Relaxed surfaces of NaGdRu3Si2As (P4/nmm)

Miller indices refer to the conventional cell with roughly a = 4.2 Å, c = 16.0 Å. A slab's termination, or an adsorbate's site, needn't be the most stable one. Unless it was free, the lattice is the bulk crystal's, which may come from another functional.

A (001) slab (2 As, 2 Gd, 2 Na, 6 Ru and 4 Si atoms, net moment 14.5 μB), relaxed in r2SCAN:
16
Lattice="4.1763 0 0 0 4.1763 0 0 0 29.4928" pbc="T T F"
Na 1.044 1.044 7.729
As 3.132 3.132 8.704
Ru 3.132 1.044 9.957
Ru 1.044 3.132 9.957
Si 1.044 1.044 11.081
Gd 3.132 3.132 12.353
Si 1.044 1.044 13.629
Ru 3.132 1.044 14.746
Ru 1.044 3.132 14.746
Si 3.132 3.132 15.864
Gd 1.044 1.044 17.139
Si 3.132 3.132 18.412
Ru 3.132 1.044 19.536
Ru 1.044 3.132 19.536
As 1.044 1.044 20.789
Na 3.132 3.132 21.764

A (100) slab (6 As, 6 Gd, 6 Na, 18 Ru and 12 Si atoms, net moment 44 μB), relaxed in r2SCAN:
48
Lattice="4.1763 0 0 0 16.1594 0 0 0 25.8209" pbc="T T F"
Na 1.044 9.362 7.18
As 1.044 5.634 7.484
Gd 1.044 2.474 7.741
Ru 3.132 11.629 7.745
Si 1.044 12.698 7.681
Si 1.044 15.223 7.686
Ru 3.132 0.152 7.785
Ru 3.132 4.575 7.849
Na 3.132 7.028 9.548
As 3.132 10.166 9.626
Ru 1.044 11.418 9.689
Gd 3.132 13.862 9.678
Ru 1.044 0.074 9.826
Ru 1.044 4.78 9.849
Si 3.132 1.171 9.879
Si 3.132 3.66 9.955
Na 1.044 9.074 11.743
Ru 3.132 11.336 11.776
Si 1.044 12.47 11.797
Gd 1.044 2.444 11.942
As 1.044 6.072 11.931
Si 1.044 15.025 11.861
Ru 3.132 16.145 11.891
Ru 3.132 4.857 11.96
Ru 1.044 0.015 13.93
As 3.132 10.087 13.889
Ru 1.044 11.302 13.861
Gd 3.132 13.715 13.879
Si 3.132 1.134 13.96
Si 3.132 3.69 14.024
Ru 1.044 4.823 14.045
Na 3.132 7.085 14.078
Si 1.044 12.499 15.866
Si 1.044 14.988 15.942
Ru 3.132 11.38 15.972
Ru 3.132 16.085 15.995
Gd 1.044 2.297 16.142
Ru 3.132 4.742 16.132
As 1.044 5.993 16.194
Na 1.044 9.132 16.273
Ru 1.044 11.584 17.972
Ru 1.044 16.008 18.036
Si 3.132 0.936 18.135
Si 3.132 3.462 18.14
Ru 1.044 4.53 18.076
Gd 3.132 13.686 18.08
As 3.132 10.525 18.337
Na 3.132 6.798 18.641

A (113) slab (8 As, 8 Gd, 8 Na, 24 Ru and 16 Si atoms, net moment 58.8 μB), relaxed in r2SCAN:
64
Lattice="5.9062 0 0 2.9531 18.4287 0 0 0 25.1151" pbc="T T F"
Na 2.953 3.266 6.844
As 5.906 2.827 7.715
Si 2.953 15.897 8.128
Si 2.953 10.382 8.259
Ru 1.571 1.273 8.643
Ru 4.335 1.273 8.643
Gd 5.906 16.997 8.723
Na 5.906 5.828 8.756
Gd 5.906 11.444 8.849
Ru 4.476 14.294 8.832
Ru 7.337 14.294 8.832
Ru 1.431 8.771 8.946
Ru 4.475 8.771 8.946
Si 2.953 18.056 9.329
As 2.953 6.934 9.399
Si 2.953 12.58 9.408
As 2.953 1.76 10.546
Si 5.906 14.502 10.659
Na 5.906 2.668 10.788
Si 5.906 8.921 10.772
Gd 2.953 15.553 11.19
Ru 4.418 18.367 11.184
Ru 7.394 18.367 11.184
Ru 1.478 7.157 11.333
Ru 4.429 7.157 11.333
Gd 2.953 9.94 11.29
Ru 4.423 12.764 11.269
Ru 7.389 12.764 11.269
Na 2.953 4.516 11.441
Si 5.906 16.684 11.949
As 5.906 5.367 12.029
Si 5.906 11.081 12.025
As 5.906 0.284 13.086
Si 2.953 12.999 13.09
Si 2.953 7.396 13.166
Na 2.953 1.135 13.674
Ru 4.436 11.317 13.846
Ru 7.377 11.317 13.846
Gd 5.906 14.141 13.825
Ru 4.431 16.923 13.782
Ru 7.382 16.923 13.782
Ru 1.465 5.714 13.931
Ru 4.441 5.714 13.931
Gd 5.906 8.528 13.925
Na 5.906 2.983 14.327
Si 2.953 15.16 14.344
Si 2.953 9.578 14.456
As 2.953 3.891 14.57
Si 5.906 11.5 15.708
As 5.906 17.146 15.716
Si 5.906 6.024 15.786
Ru 4.384 15.309 16.169
Ru 7.428 15.309 16.169
Ru 4.384 9.786 16.283
Ru 7.429 9.786 16.283
Gd 2.953 12.636 16.266
Gd 2.953 7.083 16.392
Na 2.953 18.253 16.359
Ru 1.571 4.378 16.472
Ru 4.335 4.378 16.472
Si 5.906 13.698 16.856
Si 5.906 8.184 16.987
As 5.906 2.824 17.4
Na 2.953 2.385 18.271

A (101) slab (6 As, 6 Gd, 6 Na, 18 Ru and 12 Si atoms, net moment 43.4 μB), relaxed in r2SCAN:
48
Lattice="4.1763 0 0 0 16.6904 0 0 0 28.5086" pbc="T T F"
As 1.044 10.584 7.376
Ru 3.132 11.435 8.071
Gd 1.044 13.435 8.573
Na 3.132 8.579 8.794
Ru 3.132 15.487 9.342
Si 1.044 16.562 9.561
Ru 1.044 10.507 9.882
Si 1.044 2.24 10.315
Si 3.132 11.514 10.359
Ru 3.132 3.239 10.688
Na 1.044 5.445 10.713
Si 3.132 13.897 11.042
Ru 1.044 14.962 11.317
As 1.044 8.561 11.415
Ru 3.132 9.713 11.838
Gd 3.132 0.547 11.894
Ru 1.044 2.841 12.626
Gd 1.044 12.04 12.582
As 3.132 4.031 12.93
Na 3.132 6.976 13.262
Ru 3.132 14.423 13.306
Si 1.044 15.492 13.627
Ru 1.044 9.136 13.835
Si 3.132 10.222 14.151
Si 1.044 1.243 14.358
Ru 3.132 2.329 14.674
Si 3.132 12.664 14.882
Na 1.044 4.489 15.247
Ru 1.044 13.732 15.203
As 1.044 7.434 15.579
Ru 3.132 8.624 15.882
Gd 3.132 16.116 15.926
Gd 1.044 10.918 16.615
Ru 1.044 1.752 16.67
As 3.132 2.904 17.094
Ru 3.132 13.194 17.191
Si 1.044 14.258 17.467
Na 3.132 6.021 17.796
Ru 1.044 8.226 17.82
Si 3.132 9.225 18.194
Si 1.044 16.641 18.15
Ru 3.132 0.958 18.627
Si 3.132 11.594 18.947
Ru 1.044 12.669 19.166
Na 1.044 2.887 19.715
Gd 3.132 14.721 19.936
Ru 1.044 0.03 20.437
As 3.132 0.881 21.132

A (102) slab (6 As, 6 Gd, 6 Na, 18 Ru and 12 Si atoms, net moment 44 μB), relaxed in r2SCAN with the first 28 atoms held:
48
Lattice="4.1763 0 0 0 18.1905 0 0 0 30.1967" pbc="T T F"
Ru 3.132 7.704 11.972
Si 1.044 17.133 12.145
Ru 1.044 12.917 12.316
Ru 3.132 18.129 12.659
Na 3.132 4.731 12.786
Gd 1.044 9.835 13.073
Gd 3.132 15.04 13.413
Na 1.044 1.954 13.701
Ru 1.044 6.746 13.827
Ru 3.132 11.958 14.171
Si 3.132 7.742 14.342
Ru 1.044 17.17 14.514
Si 1.044 12.951 14.684
As 3.132 0.087 15.087
As 1.044 4.68 15.11
Si 3.132 10.006 15.512
Ru 3.132 5.787 15.682
Si 1.044 15.216 15.855
Ru 1.044 10.999 16.026
Ru 3.132 16.212 16.369
Na 3.132 2.813 16.496
Gd 1.044 7.917 16.783
Gd 3.132 13.122 17.123
Na 1.044 0.036 17.411
Ru 1.044 4.828 17.537
Ru 3.132 10.04 17.881
Si 3.132 5.824 18.052
Ru 1.044 15.253 18.224
As 1.044 9.249 7.683
Ru 3.132 9.979 8.501
Na 3.132 7.024 8.823
Gd 1.044 11.876 9.372
Ru 1.044 8.796 10.148
Ru 3.132 13.872 10.53
Si 3.132 9.72 10.776
Si 1.044 14.876 10.967
As 1.044 6.662 11.358
Si 3.132 11.94 11.839
Si 1.044 11.017 18.358
As 3.132 16.295 18.838
Si 3.132 8.081 19.229
Si 1.044 13.237 19.421
Ru 1.044 9.085 19.667
Ru 3.132 14.161 20.048
Gd 3.132 11.081 20.824
Na 1.044 15.933 21.374
Ru 1.044 12.978 21.696
As 3.132 13.708 22.514

A (201) slab (10 As, 10 Gd, 10 Na, 30 Ru and 20 Si atoms, net moment 73 μB), relaxed in r2SCAN:
80
Lattice="4.1763 0 0 0 32.5876 0 0 0 25.4725" pbc="T T F"
Na 3.132 9.457 7.028
As 1.044 26.684 7.382
Ru 3.132 27.631 7.92
Ru 1.044 11.246 8.101
Si 3.132 12.313 8.199
Gd 1.044 29.717 8.168
Si 3.132 14.801 8.525
Ru 3.132 31.939 8.617
Si 1.044 0.443 8.701
Ru 1.044 15.862 8.783
Na 3.132 24.7 8.986
Gd 3.132 18.14 9.054
Si 1.044 2.919 9.159
As 3.132 21.266 9.246
Na 1.044 6.22 9.258
Ru 3.132 3.966 9.399
Ru 1.044 20.179 9.481
As 1.044 9.486 9.727
Ru 1.044 27.004 9.84
Ru 3.132 10.726 9.98
Si 3.132 28.093 10.159
Gd 1.044 13.166 10.326
Si 3.132 30.57 10.501
Ru 1.044 31.665 10.641
Ru 3.132 15.481 10.791
Gd 3.132 1.427 10.921
Si 1.044 16.561 11.002
Ru 1.044 3.811 11.365
As 3.132 5.048 11.527
Si 1.044 19.016 11.453
Ru 3.132 20.137 11.497
Na 1.044 22.383 11.475
Na 3.132 8.106 11.687
As 1.044 25.356 11.691
Ru 3.132 26.522 11.881
Ru 1.044 10.349 12.028
Si 3.132 11.476 12.21
Gd 1.044 28.958 12.275
Si 3.132 13.964 12.616
Ru 3.132 31.418 12.678
Ru 1.044 15.055 12.795
Si 1.044 32.509 12.856
Gd 3.132 17.515 13.197
Si 1.044 2.41 13.262
Ru 3.132 3.536 13.444
Ru 1.044 19.951 13.592
Na 1.044 5.779 13.786
As 3.132 21.117 13.781
As 1.044 8.837 13.945
Na 3.132 24.09 13.998
Ru 1.044 26.336 13.975
Si 3.132 27.457 14.019
Ru 3.132 10.075 14.107
Si 3.132 29.912 14.47
Gd 1.044 12.459 14.551
Ru 1.044 30.991 14.682
Ru 3.132 14.808 14.832
Si 1.044 15.903 14.971
Gd 3.132 0.719 15.146
Si 1.044 18.38 15.314
Ru 1.044 3.159 15.493
Ru 3.132 19.469 15.633
As 3.132 4.399 15.745
Ru 3.132 26.293 15.992
Ru 1.044 9.92 16.073
Na 3.132 7.666 16.214
As 1.044 25.206 16.227
Si 3.132 10.966 16.313
Gd 1.044 28.333 16.418
Na 1.044 21.773 16.487
Ru 3.132 30.611 16.689
Si 3.132 13.442 16.771
Ru 1.044 14.534 16.855
Si 1.044 31.672 16.947
Si 1.044 1.573 17.273
Gd 3.132 16.756 17.305
Ru 3.132 2.639 17.372
Ru 1.044 18.842 17.553
As 3.132 19.789 18.091
Na 1.044 4.428 18.444

A (112) slab (8 As, 8 Gd, 8 Na, 24 Ru and 16 Si atoms, net moment 58.8 μB), relaxed in r2SCAN with the first 25 atoms held:
64
Lattice="5.9062 0 0 0 17.205 0 0 0 26.3467" pbc="T T F"
As 0 4.147 11.148
Na 2.953 5.107 11.499
Si 2.953 13.62 11.467
Ru 1.477 9.666 11.594
Ru 4.43 9.666 11.594
Ru 1.477 2.47 12.107
Ru 4.43 2.47 12.107
Na 0 7.029 12.202
Si 0 15.721 12.234
As 2.953 7.989 12.553
Gd 2.953 16.915 12.671
Si 0 0.91 13.109
Ru 1.477 14.164 13.237
Ru 4.43 14.164 13.237
Si 0 10.213 13.365
Gd 2.953 11.412 13.804
As 2.953 3.133 13.922
Si 0 12.607 14.24
Na 0 4.093 14.273
Ru 1.477 8.653 14.367
Ru 4.43 8.653 14.367
Ru 1.477 1.456 14.881
Ru 4.43 1.456 14.881
Na 2.953 6.015 14.975
Si 2.953 14.707 15.008
Na 0 5.598 7.849
Ru 1.495 16.113 7.813
Ru 4.412 16.113 7.813
Si 0 12.266 7.949
Gd 2.953 13.574 8.284
As 2.953 4.887 8.374
Si 0 14.602 8.697
Ru 1.523 10.801 8.922
Ru 4.383 10.801 8.922
Na 2.953 7.977 9.196
Ru 1.408 3.386 9.396
Ru 4.498 3.386 9.396
Si 2.953 16.731 9.494
Gd 0 0.636 9.619
As 0 9.092 9.711
Si 2.953 1.867 10.337
Ru 1.471 15.174 10.488
Ru 4.435 15.174 10.488
Si 2.953 11.282 10.674
Gd 0 12.369 10.981
As 0 6.889 15.243
Gd 0 16.021 15.422
Si 2.953 17.077 15.807
Ru 1.477 13.131 16.048
Ru 4.429 13.131 16.048
Si 2.953 9.18 16.163
Gd 0 10.371 16.512
As 0 2.091 16.74
Si 2.953 11.544 16.814
Ru 1.375 7.655 17.045
Ru 4.532 7.655 17.045
Na 2.953 3.2 17.219
Ru 1.529 0.39 17.569
Ru 4.377 0.39 17.569
Si 0 13.892 17.636
Gd 2.953 15.03 18.007
As 2.953 6.183 18.086
Na 0 5.351 18.531
Si 0 16.134 18.545

A (111) slab (8 As, 8 Gd, 8 Na, 24 Ru and 16 Si atoms, net moment 57.3 μB), relaxed in r2SCAN with the first 25 atoms held:
64
Lattice="5.9062 0 0 2.9531 16.4271 0 0 0 27.0676" pbc="T T F"
Si 5.906 15.669 11.455
Gd 5.906 0.493 11.684
Ru 4.43 9.593 11.846
Ru 7.383 9.593 11.846
Si 2.953 1.749 11.913
As 5.906 4.078 12.339
Na 2.953 5.083 12.523
Ru 4.43 14.304 12.707
Ru 7.383 14.304 12.707
Na 5.906 7.097 12.891
As 2.953 8.102 13.074
Si 5.906 10.431 13.5
Ru 1.477 2.587 13.568
Ru 4.43 2.587 13.568
Gd 2.953 11.687 13.73
Si 5.906 12.938 13.958
Si 2.953 15.138 14.36
Gd 5.906 16.389 14.589
Si 5.906 1.218 14.819
Ru 4.43 9.062 14.751
Ru 7.383 9.062 14.751
As 2.953 3.547 15.244
Na 5.906 4.552 15.428
Ru 4.43 13.773 15.612
Ru 7.383 13.773 15.612
Si 5.906 11.462 7.812
Gd 2.953 12.653 8.159
Si 5.906 13.823 8.335
Si 2.953 16.307 8.725
Gd 2.953 0.982 9.02
Ru 4.376 10.191 9.019
Ru 7.436 10.191 9.019
Na 5.906 5.429 9.132
Si 5.906 2.167 9.18
As 2.953 4.601 9.413
Na 2.953 7.574 9.849
Ru 4.425 14.843 9.761
Ru 7.387 14.843 9.761
As 5.906 8.647 10.122
Ru 1.496 3.176 10.631
Ru 4.41 3.176 10.631
Si 2.953 11.001 10.673
Gd 5.906 12.119 10.859
Si 2.953 13.481 11.071
Na 2.953 6.533 15.876
As 5.906 7.469 15.899
Si 2.953 9.921 16.404
Ru 1.477 2.063 16.469
Ru 4.429 2.063 16.469
Gd 5.906 11.271 16.887
Si 2.953 12.384 16.854
Si 5.906 14.605 17.259
Ru 4.526 8.542 17.541
Ru 7.286 8.542 17.541
Si 2.953 0.604 17.606
Gd 2.953 15.82 17.651
As 5.906 2.98 18.218
Ru 4.42 13.261 18.396
Ru 7.393 13.261 18.396
Na 2.953 3.995 18.613
As 2.953 7.25 18.806
Ru 1.457 1.344 19.171
Ru 4.449 1.344 19.171
Na 5.906 6.38 19.209

A (112) slab (8 As, 8 Gd, 8 Na, 24 Ru and 16 Si atoms, net moment 58.8 μB), relaxed in r2SCAN:
64
Lattice="5.9062 0 0 0 17.205 0 0 0 26.4747" pbc="T T F"
Na 0.021 5.334 7.684
Si 5.848 12.542 7.868
Ru 1.512 16.31 7.924
Gd 2.905 13.747 8.379
As 2.977 4.878 8.478
Ru 1.486 11.023 8.761
Ru 4.354 10.995 8.76
Si 0.004 14.84 8.811
Na 2.935 8.034 9.029
As 5.884 9.244 9.452
Ru 1.41 3.446 9.596
Ru 4.543 3.444 9.591
Si 2.949 16.789 9.642
Gd 0.061 0.715 9.845
Si 2.984 1.918 10.489
Si 2.933 11.362 10.545
Ru 1.47 15.261 10.604
Ru 4.441 15.279 10.555
Gd 5.891 12.389 10.911
As 0.021 4.201 11.397
Ru 1.456 9.689 11.356
Ru 4.412 9.689 11.361
Na 2.969 5.141 11.523
Si 2.951 13.66 11.509
Na 5.892 7.088 11.894
Ru 1.504 2.458 12.285
Ru 4.444 2.465 12.29
As 2.934 8.036 12.366
Si 0 15.805 12.371
Gd 2.961 16.982 12.838
Si 5.891 10.184 13.157
Ru 1.456 14.16 13.247
Ru 4.45 14.167 13.227
Si 0.015 0.938 13.318
Gd 2.945 11.345 13.637
As 2.972 3.086 14.109
Si 0 12.522 14.103
Ru 1.462 8.657 14.185
Ru 4.402 8.665 14.19
Na 0.014 4.035 14.581
Na 2.937 5.981 14.951
Si 2.955 14.667 14.965
Ru 1.494 1.433 15.114
Ru 4.45 1.433 15.119
As 5.885 6.922 15.078
Gd 0.015 15.938 15.564
Ru 1.465 13.048 15.92
Ru 4.436 13.066 15.87
Si 2.974 16.966 15.93
Si 2.922 9.205 15.985
Gd 5.845 10.407 16.63
Si 2.958 11.538 16.833
Ru 1.363 7.678 16.884
Ru 4.496 7.676 16.879
As 0.022 1.879 17.023
Na 2.971 3.088 17.445
Ru 1.553 0.128 17.715
Ru 4.42 0.1 17.714
Si 5.902 13.488 17.663
As 2.929 6.244 17.997
Gd 3.001 14.58 18.096
Ru 4.394 12.017 18.55
Si 0.058 15.786 18.607
Na 5.886 5.788 18.79

A (111) slab (8 As, 8 Gd, 8 Na, 24 Ru and 16 Si atoms, net moment 57.7 μB), relaxed in r2SCAN with the first 23 atoms held:
64
Lattice="5.9062 0 0 2.9531 16.4271 0 0 0 26.5745" pbc="T T F"
Na 2.953 7.628 11.147
As 5.906 8.633 11.33
Ru 1.477 3.118 11.824
Ru 4.43 3.118 11.824
Si 2.953 10.962 11.756
Gd 5.906 12.218 11.986
Si 2.953 13.469 12.214
Si 5.906 15.669 12.616
Gd 5.906 0.493 12.845
Ru 4.43 9.593 13.007
Ru 7.383 9.593 13.007
Si 2.953 1.749 13.074
As 5.906 4.078 13.5
Na 2.953 5.083 13.684
Ru 4.43 14.304 13.868
Ru 7.383 14.304 13.868
Na 5.906 7.097 14.052
As 2.953 8.102 14.235
Ru 1.477 2.587 14.729
Ru 4.43 2.587 14.729
Si 5.906 10.431 14.661
Gd 2.953 11.687 14.891
Si 5.906 12.938 15.119
Na 2.953 5.837 7.433
As 5.906 4.935 7.771
Na 5.906 8.264 8.063
Ru 4.407 15.292 8.176
Ru 7.405 15.292 8.176
As 2.953 9.163 8.442
Ru 1.572 3.629 9.028
Ru 4.334 3.629 9.028
Si 5.906 11.53 9.048
Gd 2.953 12.95 9.088
Si 5.906 13.968 9.311
Gd 2.953 0.91 9.714
Si 2.953 16.199 9.734
Ru 4.411 10.101 10.065
Ru 7.402 10.101 10.065
Si 5.906 2.257 10.166
As 2.953 4.705 10.668
Na 5.906 5.653 10.692
Ru 4.437 14.824 10.978
Ru 7.375 14.824 10.978
Si 2.953 15.136 15.494
Gd 2.953 0.088 15.709
Si 5.906 1.179 15.906
Ru 4.43 9.042 15.911
Ru 7.382 9.042 15.911
As 2.953 3.528 16.459
Na 5.906 4.59 16.759
Ru 4.441 13.794 16.795
Ru 7.371 13.794 16.795
As 5.906 7.632 17.277
Na 2.953 6.585 17.444
Si 2.953 10.03 17.479
Ru 1.427 1.979 17.558
Ru 4.479 1.979 17.558
Gd 5.906 11.071 17.772
Si 2.953 12.397 17.849
Si 5.906 14.783 18.26
Gd 2.953 15.949 18.418
Ru 4.465 8.87 18.727
Ru 7.348 8.87 18.727
Si 2.953 0.71 18.775
